Relaxed structures from a DFT study of MoSi2 (I4/mmm); C11b structure, under a constant hydrostatic tension of 2 GPa, in tension along [001]

They can include metastable forms, forms that only their symmetry keeps from distorting, and reference structures, such as a clean host or a free molecule. Many lattices were held, and may come from another functional.

The crystal (MoSi2), relaxed in r2SCAN with its tensile strain held at 1% and its other strains free, under a hydrostatic tension of 2 GPa:
{"group": "I4/mmm", "cell": {"a": 3.208, "c": 7.917}, "sites": [["Mo", "2a", 0, 0, 0], ["Si", "4e", 0, 0, 0.3357]]}

The crystal (MoSi2), relaxed in r2SCAN with its tensile strain held at 2.5% and its other strains free, under a hydrostatic tension of 2 GPa:
{"group": "I4/mmm", "cell": {"a": 3.2, "c": 8.034}, "sites": [["Mo", "2a", 0, 0, 0], ["Si", "4e", 0, 0, 0.3361]]}

The crystal (MoSi2), relaxed in r2SCAN with its tensile strain held at 5% and its other strains free, under a hydrostatic tension of 2 GPa:
{"group": "I4/mmm", "cell": {"a": 3.188, "c": 8.23}, "sites": [["Mo", "2a", 0, 0, 0], ["Si", "4e", 0, 0, 0.3371]]}

The crystal (MoSi2), relaxed in r2SCAN with its tensile strain held at 7.5% and its other strains free, under a hydrostatic tension of 2 GPa:
{"group": "I4/mmm", "cell": {"a": 3.176, "c": 8.426}, "sites": [["Mo", "2a", 0, 0, 0], ["Si", "4e", 0, 0, 0.3385]]}

The crystal (MoSi2), relaxed in r2SCAN with its tensile strain held at 10% and its other strains free, under a hydrostatic tension of 2 GPa:
{"group": "I4/mmm", "cell": {"a": 3.165, "c": 8.622}, "sites": [["Mo", "2a", 0, 0, 0], ["Si", "4e", 0, 0, 0.3402]]}

The crystal (MoSi2), relaxed in r2SCAN with its tensile strain held at 12.5% and its other strains free, under a hydrostatic tension of 2 GPa:
{"group": "I4/mmm", "cell": {"a": 3.154, "c": 8.818}, "sites": [["Mo", "2a", 0, 0, 0], ["Si", "4e", 0, 0, 0.3423]]}

The crystal (MoSi2), relaxed in r2SCAN with its tensile strain held at 15% and its other strains free, under a hydrostatic tension of 2 GPa:
{"group": "I4/mmm", "cell": {"a": 3.145, "c": 9.014}, "sites": [["Mo", "2a", 0, 0, 0], ["Si", "4e", 0, 0, 0.3446]]}

The crystal (MoSi2), relaxed in r2SCAN with its tensile strain held at 20% and its other strains free, under a hydrostatic tension of 2 GPa:
{"group": "I4/mmm", "cell": {"a": 3.13, "c": 9.406}, "sites": [["Mo", "2a", 0, 0, 0], ["Si", "4e", 0, 0, 0.35]]}

The crystal (MoSi2), relaxed in r2SCAN with its tensile strain held at 22.5% and its other strains free, under a hydrostatic tension of 2 GPa:
{"group": "I4/mmm", "cell": {"a": 3.125, "c": 9.602}, "sites": [["Mo", "2a", 0, 0, 0], ["Si", "4e", 0, 0, 0.3535]]}

The crystal (MoSi2), relaxed in r2SCAN with its tensile strain held at 17.5% and its other strains free, under a hydrostatic tension of 2 GPa:
{"group": "I4/mmm", "cell": {"a": 3.137, "c": 9.21}, "sites": [["Mo", "2a", 0, 0, 0], ["Si", "4e", 0, 0, 0.3472]]}

The crystal (MoSi2), relaxed in PBEsol with its tensile strain held at 1% and its other strains free, under a hydrostatic tension of 2 GPa:
{"group": "I4/mmm", "cell": {"a": 3.197, "c": 7.923}, "sites": [["Mo", "2a", 0, 0, 0], ["Si", "4e", 0, 0, 0.3355]]}

The crystal (MoSi2), relaxed in PBEsol with its tensile strain held at 2.5% and its other strains free, under a hydrostatic tension of 2 GPa:
{"group": "I4/mmm", "cell": {"a": 3.189, "c": 8.041}, "sites": [["Mo", "2a", 0, 0, 0], ["Si", "4e", 0, 0, 0.3358]]}

The crystal (MoSi2), relaxed in PBEsol with its tensile strain held at 5% and its other strains free, under a hydrostatic tension of 2 GPa:
{"group": "I4/mmm", "cell": {"a": 3.176, "c": 8.237}, "sites": [["Mo", "2a", 0, 0, 0], ["Si", "4e", 0, 0, 0.3368]]}

The crystal (MoSi2), relaxed in PBEsol with its tensile strain held at 7.5% and its other strains free, under a hydrostatic tension of 2 GPa:
{"group": "I4/mmm", "cell": {"a": 3.163, "c": 8.433}, "sites": [["Mo", "2a", 0, 0, 0], ["Si", "4e", 0, 0, 0.3381]]}

The crystal (MoSi2), relaxed in PBEsol with its tensile strain held at 10% and its other strains free, under a hydrostatic tension of 2 GPa:
{"group": "I4/mmm", "cell": {"a": 3.15, "c": 8.629}, "sites": [["Mo", "2a", 0, 0, 0], ["Si", "4e", 0, 0, 0.3396]]}

The crystal (MoSi2), relaxed in PBEsol with its tensile strain held at 12.5% and its other strains free, under a hydrostatic tension of 2 GPa:
{"group": "I4/mmm", "cell": {"a": 3.139, "c": 8.825}, "sites": [["Mo", "2a", 0, 0, 0], ["Si", "4e", 0, 0, 0.3415]]}

The crystal (MoSi2), relaxed in PBEsol with its tensile strain held at 15% and its other strains free, under a hydrostatic tension of 2 GPa:
{"group": "I4/mmm", "cell": {"a": 3.129, "c": 9.021}, "sites": [["Mo", "2a", 0, 0, 0], ["Si", "4e", 0, 0, 0.3437]]}

The crystal (MoSi2), relaxed in PBEsol with its tensile strain held at 20% and its other strains free, under a hydrostatic tension of 2 GPa:
{"group": "I4/mmm", "cell": {"a": 3.108, "c": 9.413}, "sites": [["Mo", "2a", 0, 0, 0], ["Si", "4e", 0, 0, 0.3485]]}

The crystal (MoSi2), relaxed in PBEsol with its tensile strain held at 22.5% and its other strains free, under a hydrostatic tension of 2 GPa:
{"group": "I4/mmm", "cell": {"a": 3.098, "c": 9.609}, "sites": [["Mo", "2a", 0, 0, 0], ["Si", "4e", 0, 0, 0.351]]}

The crystal (MoSi2), relaxed in PBEsol with its tensile strain held at 17.5% and its other strains free, under a hydrostatic tension of 2 GPa:
{"group": "I4/mmm", "cell": {"a": 3.118, "c": 9.217}, "sites": [["Mo", "2a", 0, 0, 0], ["Si", "4e", 0, 0, 0.3459]]}

The crystal (MoSi2), relaxed in RPBE with its tensile strain held at 1% and its other strains free, under a hydrostatic tension of 2 GPa:
{"group": "I4/mmm", "cell": {"a": 3.236, "c": 8.002}, "sites": [["Mo", "2a", 0, 0, 0], ["Si", "4e", 0, 0, 0.3354]]}

The crystal (MoSi2), relaxed in RPBE with its tensile strain held at 2.5% and its other strains free, under a hydrostatic tension of 2 GPa:
{"group": "I4/mmm", "cell": {"a": 3.228, "c": 8.121}, "sites": [["Mo", "2a", 0, 0, 0], ["Si", "4e", 0, 0, 0.3358]]}

The crystal (MoSi2), relaxed in RPBE with its tensile strain held at 5% and its other strains free, under a hydrostatic tension of 2 GPa:
{"group": "I4/mmm", "cell": {"a": 3.216, "c": 8.319}, "sites": [["Mo", "2a", 0, 0, 0], ["Si", "4e", 0, 0, 0.3367]]}

The crystal (MoSi2), relaxed in RPBE with its tensile strain held at 7.5% and its other strains free, under a hydrostatic tension of 2 GPa:
{"group": "I4/mmm", "cell": {"a": 3.204, "c": 8.517}, "sites": [["Mo", "2a", 0, 0, 0], ["Si", "4e", 0, 0, 0.338]]}

The crystal (MoSi2), relaxed in RPBE with its tensile strain held at 10% and its other strains free, under a hydrostatic tension of 2 GPa:
{"group": "I4/mmm", "cell": {"a": 3.192, "c": 8.715}, "sites": [["Mo", "2a", 0, 0, 0], ["Si", "4e", 0, 0, 0.3396]]}

The crystal (MoSi2), relaxed in RPBE with its tensile strain held at 12.5% and its other strains free, under a hydrostatic tension of 2 GPa:
{"group": "I4/mmm", "cell": {"a": 3.181, "c": 8.913}, "sites": [["Mo", "2a", 0, 0, 0], ["Si", "4e", 0, 0, 0.3416]]}

The crystal (MoSi2), relaxed in RPBE with its tensile strain held at 15% and its other strains free, under a hydrostatic tension of 2 GPa:
{"group": "I4/mmm", "cell": {"a": 3.172, "c": 9.111}, "sites": [["Mo", "2a", 0, 0, 0], ["Si", "4e", 0, 0, 0.3438]]}

The crystal (MoSi2), relaxed in RPBE with its tensile strain held at 20% and its other strains free, under a hydrostatic tension of 2 GPa:
{"group": "I4/mmm", "cell": {"a": 3.154, "c": 9.507}, "sites": [["Mo", "2a", 0, 0, 0], ["Si", "4e", 0, 0, 0.3489]]}

The crystal (MoSi2), relaxed in RPBE with its tensile strain held at 22.5% and its other strains free, under a hydrostatic tension of 2 GPa:
{"group": "I4/mmm", "cell": {"a": 3.145, "c": 9.705}, "sites": [["Mo", "2a", 0, 0, 0], ["Si", "4e", 0, 0, 0.3518]]}

The crystal (MoSi2), relaxed in RPBE with its tensile strain held at 17.5% and its other strains free, under a hydrostatic tension of 2 GPa:
{"group": "I4/mmm", "cell": {"a": 3.162, "c": 9.309}, "sites": [["Mo", "2a", 0, 0, 0], ["Si", "4e", 0, 0, 0.3462]]}
